Relaxed structures: WSi2 on In2AsP(110)

The contact is strained to fit the semiconductor's face, in one or more orientations, and the learned potential PET-MAD chose the terminations. DFT then relaxed each cell, with the semiconductor's middle held.

A periodic cell with two interfaces (As21In39P18Si64W32), relaxed in r2SCAN:
174
Lattice="0 6.001 0 -12.7437 0 0 4.7379 1.4993 44.8227" pbc="T T T"
In -8.496 0.047 1.062
In -4.248 0.047 1.062
In 0 0.047 1.062
P -10.62 1.5 1.062
P -6.372 1.5 1.062
P -2.124 1.5 1.062
In -10.62 2.953 3.186
In -6.372 2.953 3.186
In -2.124 2.953 3.186
As -8.496 4.501 3.186
As -4.248 4.501 3.186
As 0 4.501 3.186
P -10.62 1.5 5.309
P -6.372 1.5 5.309
P -2.124 1.5 5.309
In -8.496 6.048 5.309
In -4.248 6.048 5.309
In 0 6.048 5.309
In -10.627 2.972 7.4
In -6.369 2.985 7.401
In -2.14 2.986 7.399
As -8.507 4.514 7.459
As -4.255 4.527 7.461
As -0.002 4.514 7.459
P -10.632 1.522 9.506
P -6.355 1.474 9.472
P -2.166 1.474 9.469
In -4.26 6.02 9.649
In -8.489 6.094 9.576
In -0.031 6.094 9.576
In -2.051 2.743 11.649
In -6.477 2.74 11.655
In -10.638 2.924 11.651
As -4.266 4.349 11.698
As -8.438 4.579 11.744
As -0.094 4.585 11.749
Si -4.28 1.847 14
Si -10.65 1.911 14.043
Si -7.389 1.915 14.01
Si -1.167 1.918 14.011
Si -7.625 4.978 14.036
Si -4.275 4.963 14.032
Si -0.93 4.977 14.038
Si -10.653 5.039 14.124
W -5.884 3.466 15.411
W -2.671 3.467 15.414
W -5.9 6.405 15.414
W -2.654 6.406 15.416
W -9.061 3.448 15.455
W 0.504 3.447 15.458
W -9.047 6.492 15.456
W 0.49 6.493 15.455
Si -4.277 1.939 16.639
Si -10.649 1.961 16.736
Si -7.453 1.96 16.699
Si -1.104 1.96 16.701
Si -7.47 4.942 16.715
Si -4.278 4.94 16.707
Si -1.086 4.942 16.717
Si -10.65 4.967 16.707
Si -5.865 3.445 18.028
Si -2.69 3.445 18.03
Si -9.056 3.455 18.049
Si 0.499 3.455 18.05
Si -5.868 6.455 18.03
Si -2.688 6.454 18.031
Si -9.053 6.458 18.052
Si 0.497 6.458 18.053
W -4.278 4.952 19.341
W -4.277 1.949 19.361
W -10.651 1.954 19.366
W -7.459 1.953 19.363
W -1.097 1.951 19.368
W -10.651 4.957 19.378
W -7.461 4.954 19.358
W -1.094 4.954 19.361
Si -9.057 3.453 20.674
Si -5.867 3.455 20.665
Si -2.687 3.454 20.668
Si 0.498 3.452 20.68
Si -9.055 6.454 20.675
Si -5.868 6.452 20.669
Si -2.689 6.45 20.669
Si 0.498 6.454 20.677
Si -7.463 1.955 22.016
Si -4.276 1.953 22.011
Si -1.092 1.951 22.023
Si 2.09 1.951 22.026
Si -7.467 4.952 22.018
Si -4.276 4.952 22.015
Si -1.088 4.953 22.024
Si 2.09 4.954 22.024
W 0.5 3.449 23.331
W -9.063 3.453 23.329
W -5.869 3.455 23.326
W -2.681 3.452 23.325
W -9.06 6.454 23.333
W -5.87 6.457 23.313
W -2.684 6.453 23.33
W 0.5 6.451 23.35
Si -7.467 1.957 24.639
Si -4.274 1.957 24.639
Si -7.467 4.956 24.643
Si -4.276 4.955 24.642
Si -1.091 1.952 24.66
Si 2.09 1.953 24.662
Si -1.087 4.944 24.662
Si 2.088 4.945 24.664
Si -9.069 3.459 25.992
Si -5.871 3.462 25.956
Si -2.674 3.458 25.991
Si -9.052 6.442 25.977
Si -2.691 6.442 25.975
Si 0.501 6.439 25.985
Si -5.871 6.467 25.985
Si 0.5 3.437 26.051
W -7.475 1.992 27.237
W -4.267 1.991 27.236
W -7.459 4.949 27.236
W -4.282 4.948 27.237
W -1.121 1.903 27.277
W 2.122 1.905 27.281
W -1.109 4.965 27.276
W 2.108 4.964 27.28
Si -5.871 3.406 28.649
Si -5.871 6.543 28.569
Si -9.128 3.413 28.683
Si -2.609 3.411 28.684
Si 0.496 3.352 28.682
Si -8.897 6.478 28.655
Si -2.841 6.478 28.653
Si 0.498 6.457 28.659
As -8.056 6.082 30.941
As -3.675 6.08 30.941
In -1.719 4.236 31.045
In 2.732 4.24 31.047
In -5.866 4.408 31.046
As 0.505 5.833 30.992
In 0.501 1.507 33.038
In -8.012 1.582 33.12
In -3.728 1.582 33.12
P -5.87 3.013 33.195
P -1.594 2.964 33.227
P 2.597 2.964 33.225
As -7.993 5.998 35.233
As -3.755 5.998 35.233
As 0.498 6.015 35.229
In -5.874 4.452 35.312
In -1.615 4.47 35.305
In 2.611 4.47 35.304
In -8.004 1.535 37.375
In -3.751 1.535 37.374
In 0.495 1.542 37.374
P -5.877 2.985 37.409
P -1.631 2.993 37.403
P 2.62 2.994 37.403
In -5.882 4.452 39.514
In -1.634 4.452 39.514
In 2.614 4.452 39.514
As -8.006 6 39.514
As -3.758 6 39.514
As 0.49 6 39.514
In -8.006 1.547 41.637
In -3.758 1.547 41.637
In 0.49 1.547 41.637
P -5.882 3 41.637
P -1.634 3 41.637
P 2.614 3 41.637
In -5.882 4.452 43.761
In -1.634 4.452 43.761
In 2.614 4.452 43.761
As -8.006 6 43.761
As -3.758 6 43.761
As 0.49 6 43.761

A periodic cell with two interfaces (As12In25P14Si33W16), relaxed in r2SCAN:
100
Lattice="0 6.001 0 -8.4958 0 0 2.1721 0.0755 39.7722" pbc="T T T"
In -4.248 0.047 1.062
In 0 0.047 1.062
P -6.372 1.5 1.062
P -2.124 1.5 1.062
In -6.372 2.953 3.186
In -2.124 2.953 3.186
As -4.248 4.501 3.186
As 0 4.501 3.186
In -4.248 0.047 5.309
In 0 0.047 5.309
P -6.372 1.5 5.309
P -2.124 1.5 5.309
In -6.362 2.969 7.428
As -4.228 4.496 7.432
As -0.001 4.5 7.446
In -2.117 2.932 7.455
P -6.339 1.503 9.54
In -4.251 0.02 9.573
In 0.042 0.079 9.551
P -2.117 1.471 9.597
In -2.111 3.057 11.624
In -6.369 2.864 11.726
As -4.275 4.497 11.7
As 0.07 4.491 11.653
In -3.957 0.041 13.83
P -6.316 1.26 13.8
P -2.426 2.306 14.105
In 0.276 5.32 14.108
Si -5.817 2.58 15.544
Si -1.568 0.862 15.558
Si -1.622 3.994 15.552
Si -5.791 5.266 15.677
W 0.893 0.965 16.486
W -3.397 2.464 16.529
W 0.855 3.943 16.624
W -3.381 5.45 16.608
Si -5.213 0.974 17.465
Si -0.965 2.437 17.455
Si -5.199 3.931 17.595
Si -0.955 5.448 17.561
Si -2.811 0.97 18.527
Si -7.059 2.43 18.542
Si -2.798 3.927 18.536
Si -7.052 5.462 18.516
W -0.386 0.951 19.562
W -4.641 2.44 19.581
W -0.392 3.938 19.567
W -4.629 5.457 19.563
Si -6.467 0.941 20.575
Si -2.215 2.45 20.574
Si -6.468 3.953 20.581
Si -2.215 5.444 20.581
Si -4.07 0.941 21.596
Si 0.168 2.45 21.594
Si -4.07 3.956 21.59
Si 0.17 5.446 21.589
W -1.658 0.95 22.602
W -5.893 2.44 22.59
W -1.656 3.935 22.618
W -5.909 5.457 22.607
Si 0.762 0.975 23.626
Si -3.472 2.423 23.623
Si 0.749 3.924 23.614
Si -3.483 5.464 23.668
Si -5.34 3.932 24.568
Si -1.075 5.454 24.59
Si -5.321 0.978 24.687
Si -1.082 2.426 24.736
W 1.345 5.456 25.533
W 1.351 2.469 25.624
W -2.909 3.944 25.578
W -2.95 0.954 25.731
Si -4.757 5.28 26.501
Si -4.751 2.582 26.608
Si -0.409 4.027 26.625
Si -0.498 0.79 26.664
Si -2.205 5.297 27.636
P 0.369 2.281 28.033
P -4.097 1.146 28.221
In -6.581 0.073 28.278
As -2.183 4.719 30.026
In -4.145 2.968 30.127
As -6.307 4.524 30.348
In -0.061 3.215 30.392
In -2.137 0.14 32.314
P -4.208 1.619 32.338
P 0.008 1.559 32.342
In -6.31 0.163 32.366
In -4.2 3.028 34.463
In 0.048 3.028 34.463
As -6.324 4.577 34.463
As -2.076 4.577 34.463
In -6.324 0.123 36.587
In -2.076 0.123 36.587
P -4.2 1.576 36.587
P 0.048 1.576 36.587
In -4.2 3.028 38.71
In 0.048 3.028 38.71
As -6.324 4.577 38.71
As -2.076 4.577 38.71

A periodic cell with two interfaces (As24In52P28Si64W32), relaxed in r2SCAN:
200
Lattice="8.4958 0 0 0 12.0019 0 -4.0816 2.1665 39.8117" pbc="T T T"
P 2.124 1.5 1.062
P 6.372 1.5 1.062
In 0 6.048 1.062
In 4.248 6.048 1.062
P 2.124 7.501 1.062
P 6.372 7.501 1.062
In 0 12.049 1.062
In 4.248 12.049 1.062
In 2.124 2.953 3.186
In 6.372 2.953 3.186
As 0 4.501 3.186
As 4.248 4.501 3.186
In 2.124 8.954 3.186
In 6.372 8.954 3.186
As 0 10.502 3.186
As 4.248 10.502 3.186
P 2.124 1.5 5.309
P 6.372 1.5 5.309
In 0 6.048 5.309
In 4.248 6.048 5.309
P 2.124 7.501 5.309
P 6.372 7.501 5.309
In 0 12.049 5.309
In 4.248 12.049 5.309
In 2.113 2.977 7.412
In 6.361 2.977 7.412
As -0.01 4.509 7.449
As 4.238 4.509 7.449
In 2.116 8.922 7.446
In 6.364 8.922 7.446
As -0.01 10.472 7.404
As 4.238 10.472 7.404
In -0.036 12.112 9.442
In 4.212 12.112 9.442
P 2.088 1.525 9.531
P 6.336 1.525 9.531
P 2.118 7.413 9.539
P 6.366 7.413 9.539
In -0.005 5.97 9.645
In 4.242 5.97 9.645
As 0.007 10.459 11.454
As 4.255 10.459 11.454
In 2.118 8.952 11.56
In 6.365 8.952 11.56
In 2.046 2.922 11.711
In 6.294 2.922 11.711
As -0.086 4.635 11.917
As 4.162 4.635 11.917
In 1.988 5.591 13.663
In 6.236 5.591 13.663
In -0.198 11.5 13.78
In 4.05 11.5 13.78
P 2.627 1.66 13.913
P 6.875 1.66 13.913
P 2.134 8.312 14.084
P 6.382 8.312 14.084
Si 1.196 1.247 15.527
Si 5.444 1.247 15.527
Si -0.816 7.225 15.545
Si 3.432 7.225 15.545
Si 2.284 10.205 15.518
Si 6.532 10.205 15.518
Si 0.198 4.246 15.58
Si 4.446 4.246 15.58
W -0.849 2.152 16.443
W 3.399 2.152 16.443
W 2.348 5.149 16.501
W 6.595 5.149 16.501
W 1.284 8.119 16.511
W 5.532 8.119 16.511
W 0.223 11.127 16.492
W 4.47 11.127 16.492
Si 1.294 2.995 17.438
Si 5.542 2.995 17.438
Si -0.835 9.006 17.444
Si 3.413 9.006 17.444
Si 2.347 12.01 17.427
Si 6.595 12.01 17.427
Si 0.238 5.985 17.496
Si 4.485 5.985 17.496
Si -0.824 3.848 18.423
Si 3.424 3.848 18.423
Si -1.887 6.87 18.439
Si 2.361 6.87 18.439
Si 1.298 9.85 18.428
Si 5.546 9.85 18.428
Si 0.231 12.85 18.411
Si 4.479 12.85 18.411
W -1.888 1.723 19.45
W 2.36 1.723 19.45
W 1.295 4.718 19.473
W 5.543 4.718 19.473
W 0.23 7.724 19.48
W 4.478 7.724 19.48
W -0.83 10.726 19.469
W 3.418 10.726 19.469
Si 0.236 2.582 20.474
Si 4.484 2.582 20.474
Si -0.832 5.591 20.481
Si 3.416 5.591 20.481
Si -1.895 8.596 20.478
Si 2.353 8.596 20.478
Si 1.292 11.598 20.472
Si 5.54 11.598 20.472
Si -1.893 3.426 21.46
Si 2.355 3.426 21.46
Si 1.292 6.435 21.463
Si 5.54 6.435 21.463
Si 0.225 9.441 21.461
Si 4.473 9.441 21.461
Si -0.837 12.438 21.466
Si 3.411 12.438 21.466
W 1.288 1.305 22.48
W 5.536 1.305 22.48
W 0.229 4.296 22.471
W 4.477 4.296 22.471
W -0.834 7.304 22.467
W 3.413 7.304 22.467
W -1.898 10.303 22.478
W 2.35 10.303 22.478
Si -0.844 2.18 23.526
Si 3.404 2.18 23.526
Si -1.896 5.152 23.513
Si 2.352 5.152 23.513
Si 1.285 8.177 23.51
Si 5.532 8.177 23.51
Si 0.234 11.172 23.509
Si 4.482 11.172 23.509
Si 0.229 6.034 24.445
Si 4.477 6.034 24.445
Si 1.271 3.064 24.501
Si 5.519 3.064 24.501
Si -0.832 9.062 24.501
Si 3.416 9.062 24.501
Si -1.88 11.973 24.496
Si 2.368 11.973 24.496
W -1.88 6.884 25.416
W 2.368 6.884 25.416
W 0.244 12.904 25.446
W 4.492 12.904 25.446
W -0.845 3.92 25.502
W 3.402 3.92 25.502
W 1.311 9.895 25.481
W 5.559 9.895 25.481
Si -1.85 1.735 26.28
Si 2.398 1.735 26.28
Si 0.28 7.777 26.294
Si 4.528 7.777 26.294
Si 1.285 4.886 26.448
Si 5.532 4.886 26.448
Si -0.692 10.823 26.489
Si 3.556 10.823 26.489
P -1.779 3.631 28.019
P 2.469 3.63 28.019
P -2.13 10.146 27.974
P 2.118 10.146 27.974
In 0.369 1.945 28.104
In 4.618 1.945 28.104
In -1.665 7.667 28.222
In 2.583 7.667 28.222
As 0.295 6.762 30.03
As 4.543 6.762 30.03
In -1.804 5.04 30.266
In 2.444 5.04 30.266
In -2.081 11.199 30.304
In 2.167 11.199 30.304
As 0.062 12.715 30.368
As 4.309 12.715 30.368
In 0.185 8.168 32.3
In 4.433 8.168 32.3
In 0.137 2.253 32.445
In 4.385 2.253 32.445
P -1.986 3.661 32.426
P 2.262 3.66 32.426
P -1.946 9.647 32.356
P 2.302 9.647 32.356
In -1.958 5.119 34.502
In 2.29 5.119 34.502
As 0.166 6.668 34.502
As 4.414 6.668 34.502
In -1.958 11.12 34.502
In 2.29 11.12 34.502
As 0.166 12.669 34.502
As 4.414 12.669 34.502
In 0.166 2.214 36.626
In 4.414 2.214 36.626
P -1.958 3.667 36.626
P 2.29 3.667 36.626
In 0.166 8.215 36.626
In 4.414 8.215 36.626
P -1.958 9.668 36.626
P 2.29 9.668 36.626
In -1.958 5.119 38.75
In 2.29 5.119 38.75
As 0.166 6.668 38.75
As 4.414 6.668 38.75
In -1.958 11.12 38.75
In 2.29 11.12 38.75
As 0.166 12.669 38.75
As 4.414 12.669 38.75

A periodic cell with two interfaces (As24In53P26Si64W32), relaxed in r2SCAN:
199
Lattice="-8.4958 0 0 -4.2479 -12.0019 0 4.1292 1.6578 40.2411" pbc="T T T"
In -8.496 -11.955 1.062
In -4.248 -11.955 1.062
P -10.62 -10.502 1.062
P -6.372 -10.502 1.062
In -8.496 -5.954 1.062
In -4.248 -5.954 1.062
P -6.372 -4.501 1.062
P -2.124 -4.501 1.062
In -10.62 -9.049 3.185
In -6.372 -9.049 3.185
As -8.496 -7.501 3.185
As -4.248 -7.501 3.185
In -6.372 -3.048 3.185
In -2.124 -3.048 3.185
As -8.496 -1.5 3.185
As -4.248 -1.5 3.185
P -10.62 -10.502 5.309
P -6.372 -10.502 5.309
In -8.496 -5.954 5.309
In -4.248 -5.954 5.309
P -6.372 -4.501 5.309
P -2.124 -4.501 5.309
In -4.248 0.047 5.309
In 0 0.047 5.309
In -10.619 -9.048 7.429
As -4.27 -7.54 7.388
In -6.368 -3.018 7.411
In -2.11 -3.016 7.389
As -4.229 -1.496 7.429
In -6.399 -9.068 7.463
As -8.504 -7.479 7.463
As 0.001 -1.46 7.496
P -10.588 -10.574 9.477
In -4.244 -6.005 9.498
In -8.523 -5.845 9.545
P -6.337 -4.492 9.518
P -2.199 -4.487 9.488
In -4.227 0.002 9.584
P -6.406 -10.456 9.653
In -0.035 0.106 9.662
As -3.929 -7.805 11.428
In -6.328 -2.971 11.575
In -2.337 -2.994 11.553
In -10.25 -9.412 11.742
In -6.299 -8.855 11.717
As -8.475 -7.397 11.653
As -0.109 -1.631 11.694
As -4.317 -1.252 11.879
In -3.765 -6.631 13.675
P -2.279 -4.454 13.728
In -9.344 -11.232 13.791
In -8.85 -6.245 13.941
In -5.641 -4.097 13.998
In -0.712 -1.272 14.229
P -3.761 -10.824 14.277
P -6.682 -9.398 14.27
Si -5.664 -10.868 15.574
Si -8.382 -9.288 15.708
Si -2.43 -7.844 15.676
Si -1.902 -3.376 15.724
Si -7.11 -0.364 15.708
Si -5.144 -6.317 15.789
Si -7.723 -4.768 15.793
Si -4.5 -1.907 15.767
W -3.466 -10.05 16.708
W -6.159 -8.513 16.71
W 0.251 -2.522 16.735
W -2.397 -1.051 16.684
W -5.057 0.458 16.729
W -8.806 -7.027 16.757
W -2.953 -5.532 16.811
W -5.586 -4.019 16.829
Si -7.174 -10.67 17.611
Si -4 -7.697 17.63
Si -0.273 -0.164 17.646
Si -9.871 -9.172 17.691
Si -6.686 -6.166 17.695
Si -0.821 -4.666 17.672
Si -3.452 -3.178 17.684
Si -6.112 -1.678 17.682
Si -5.072 -9.796 18.655
Si -7.717 -8.317 18.692
Si -1.894 -6.814 18.708
Si -4.543 -5.324 18.728
Si -7.206 -3.801 18.727
Si -1.35 -2.295 18.677
Si -3.997 -0.803 18.68
Si 1.827 0.7 18.68
W -8.771 -10.446 19.711
W -2.936 -8.939 19.733
W -5.585 -7.443 19.734
W -8.25 -5.946 19.744
W -2.4 -4.439 19.735
W -5.054 -2.942 19.739
W 0.781 -1.439 19.721
W -1.866 0.062 19.699
Si -3.983 -11.076 20.72
Si -6.634 -9.58 20.721
Si -9.295 -8.077 20.74
Si -6.11 -5.075 20.749
Si -0.269 -3.577 20.739
Si -2.917 -2.074 20.731
Si -5.574 -0.576 20.724
Si -3.45 -6.579 20.752
Si -1.866 -10.201 21.727
Si -4.515 -8.702 21.734
Si -7.175 -7.205 21.732
Si -1.335 -5.701 21.744
Si -3.985 -4.201 21.737
Si -6.648 -2.696 21.731
Si -0.8 -1.199 21.724
Si -3.454 0.301 21.719
W -5.562 -10.843 22.736
W -8.224 -9.336 22.725
W -5.035 -6.336 22.744
W -7.701 -4.833 22.748
W -4.504 -1.836 22.72
W 1.331 -0.336 22.739
W -2.384 -7.834 22.77
W -1.849 -3.331 22.76
Si -3.427 -9.984 23.783
Si -6.075 -8.475 23.757
Si -8.752 -6.97 23.783
Si -2.902 -5.473 23.801
Si -5.548 -3.957 23.759
Si 0.284 -2.468 23.784
Si -2.367 -0.978 23.764
Si -5.022 0.519 23.753
Si -7.161 -10.614 24.762
Si -1.309 -9.128 24.812
Si -3.972 -7.605 24.829
Si -6.617 -6.126 24.781
Si -0.783 -4.61 24.837
Si -3.416 -3.107 24.803
Si -6.101 -1.619 24.807
Si -0.258 -0.109 24.797
W -5.04 -9.762 25.729
W -7.669 -8.286 25.664
W -4.515 -5.233 25.722
W -7.141 -3.769 25.661
W -3.97 -0.777 25.665
W 1.874 0.739 25.734
W -1.833 -6.761 25.79
W -1.293 -2.225 25.818
Si -8.705 -10.551 26.708
Si -2.89 -9.006 26.741
Si -8.146 -5.999 26.679
Si -1.952 0.109 26.697
Si -5.611 -7.52 26.751
Si -2.414 -4.445 26.751
Si -4.997 -2.901 26.758
Si 0.911 -1.483 26.796
In 0.253 0.909 28.156
P -2.057 -7.698 28.286
P -1.706 -2.981 28.258
In -4.218 -5.858 28.388
P -6.436 -2.592 28.509
In -7.928 -8.804 28.593
In 0.324 -4.452 28.754
As -4.243 0.435 30.286
In -2.32 -1.394 30.436
As -0.083 0.107 30.604
In 2.23 -1.18 30.71
In -6.618 -7.634 30.784
In -2.248 -7.227 30.935
As -4.538 -5.965 30.918
As -0.039 -5.817 30.939
In -8.541 -10.477 32.694
P -2.263 -2.744 32.71
In -4.326 -10.317 32.774
P -2.157 -8.938 32.819
P -6.472 -2.741 32.778
P -6.48 -8.961 32.926
In -4.377 -4.185 32.876
In -0.124 -4.15 32.903
In -6.491 -7.391 34.932
In -2.243 -7.391 34.932
As -4.367 -5.843 34.932
As -0.119 -5.843 34.932
In -2.243 -1.39 34.932
In 2.005 -1.39 34.932
As -4.367 0.158 34.932
As -0.119 0.158 34.932
In -8.614 -10.297 37.056
In -4.367 -10.297 37.056
P -6.491 -8.844 37.056
P -2.243 -8.844 37.056
In -4.367 -4.296 37.056
In -0.119 -4.296 37.056
P -2.243 -2.843 37.056
P 2.005 -2.843 37.056
In -6.491 -7.391 39.179
In -2.243 -7.391 39.179
As -4.367 -5.843 39.179
As -0.119 -5.843 39.179
In -2.243 -1.39 39.179
In 2.005 -1.39 39.179
As -4.367 0.158 39.179
As -0.119 0.158 39.179
